Relaxed crystal structures

La2Ag2O5 (Pbam), relaxed in r2SCAN:
{"group": "Pbam", "cell": {"a": 5.985, "b": 10.461, "c": 4.065}, "sites": [["La", "4g", 0.154, 0.1452, 0], ["Ag", "4h", 0.1794, 0.4076, 0.5], ["O", "2b", 0, 0, 0.5], ["O", "4g", 0.2358, 0.3943, 0], ["O", "4h", 0.131, 0.6963, 0.5]]}

La2Cu2O5 (C2/c), relaxed in r2SCAN:
{"group": "C2/c", "cell": {"a": 7.716, "b": 8.561, "c": 7.262, "beta": 95.84}, "sites": [["La", "8f", 0.2502, 0.2261, 0.2541], ["Cu", "4a", 0, 0, 0], ["Cu", "4b", 0, 0.5, 0], ["O", "4e", 0, 0.0582, 0.25], ["O", "8f", 0.2586, 0.9551, 0.0414], ["O", "8f", 0.0382, 0.2838, 0.9656]]}

Ac2Cu2O5 (Cmcm), relaxed in r2SCAN:
{"group": "Cmcm", "cell": {"a": 7.979, "b": 8.334, "c": 7.339}, "sites": [["Cu", "4a", 0, 0, 0], ["Cu", "4b", 0, 0.5, 0], ["Ac", "8g", 0.2477, 0.2446, 0.25], ["O", "4c", 0, 0.0468, 0.25], ["O", "8e", 0.2561, 0, 0], ["O", "8f", 0, 0.2763, 0.5277]]}

Ac2Cu2O5 (Pmmm), relaxed in r2SCAN:
{"group": "Pmmm", "cell": {"a": 3.724, "b": 3.961, "c": 8.266}, "sites": [["Cu", "1a", 0, 0, 0], ["Cu", "1c", 0, 0, 0.5], ["Ac", "2t", 0.5, 0.5, 0.2328], ["O", "1b", 0.5, 0, 0], ["O", "1e", 0, 0.5, 0], ["O", "1g", 0, 0.5, 0.5], ["O", "2q", 0, 0, 0.2732]]}

Ac2Cu2O5 (Pmmm), relaxed in HSE06:
{"group": "Pmmm", "cell": {"a": 3.714, "b": 3.942, "c": 8.356}, "sites": [["Cu", "1a", 0, 0, 0], ["Cu", "1c", 0, 0, 0.5], ["Ac", "2t", 0.5, 0.5, 0.2296], ["O", "1b", 0.5, 0, 0], ["O", "1e", 0, 0.5, 0], ["O", "1g", 0, 0.5, 0.5], ["O", "2q", 0, 0, 0.2753]]}

Ac2Cu2O5 (P42/mmc), relaxed in r2SCAN:
{"group": "P4_2/mmc", "cell": {"a": 3.84, "c": 16.612}, "sites": [["Ac", "4h", 0.5, 0.5, 0.1343], ["Cu", "2e", 0, 0, 0.25], ["Cu", "2a", 0, 0, 0], ["O", "2c", 0, 0.5, 0], ["O", "4i", 0, 0.5, 0.2529], ["O", "4g", 0, 0, 0.1141]]}

Ac2Cu2O5 (Pbam), relaxed in r2SCAN:
{"group": "Pbam", "cell": {"a": 5.568, "b": 10.85, "c": 3.951}, "sites": [["Ac", "4g", 0.207, 0.1369, 0], ["Cu", "4h", 0.2186, 0.3901, 0.5], ["O", "2b", 0, 0, 0.5], ["O", "4g", 0.2125, 0.396, 0], ["O", "4h", 0.0494, 0.7192, 0.5]]}

Ac2Cu2O5 (P4/mbm), relaxed in r2SCAN:
{"group": "P4/mbm", "cell": {"a": 11.002, "c": 3.971}, "sites": [["Ac", "8j", 0.2583, 0.4749, 0.5], ["Cu", "2a", 0, 0, 0], ["Cu", "2d", 0, 0.5, 0], ["Cu", "4g", 0.2217, 0.7217, 0], ["O", "2b", 0, 0, 0.5], ["O", "2c", 0, 0.5, 0.5], ["O", "4h", 0.2192, 0.7192, 0.5], ["O", "4g", 0.3779, 0.8779, 0], ["O", "8i", 0.1571, 0.1003, 0]]}

Ac2Cu2O5 (Pbam), relaxed in r2SCAN:
{"group": "Pbam", "cell": {"a": 11.007, "b": 11.003, "c": 3.972}, "sites": [["Ac", "4h", 0.2591, 0.4726, 0.5], ["Ac", "4h", 0.5227, 0.2575, 0.5], ["Cu", "2a", 0, 0, 0], ["Cu", "2c", 0, 0.5, 0], ["Cu", "4g", 0.2744, 0.2178, 0], ["O", "2b", 0, 0, 0.5], ["O", "2d", 0, 0.5, 0.5], ["O", "4h", 0.2771, 0.2153, 0.5], ["O", "4g", 0.1218, 0.3776, 0], ["O", "4g", 0.1518, 0.0968, 0], ["O", "4g", 0.8961, 0.1626, 0]]}
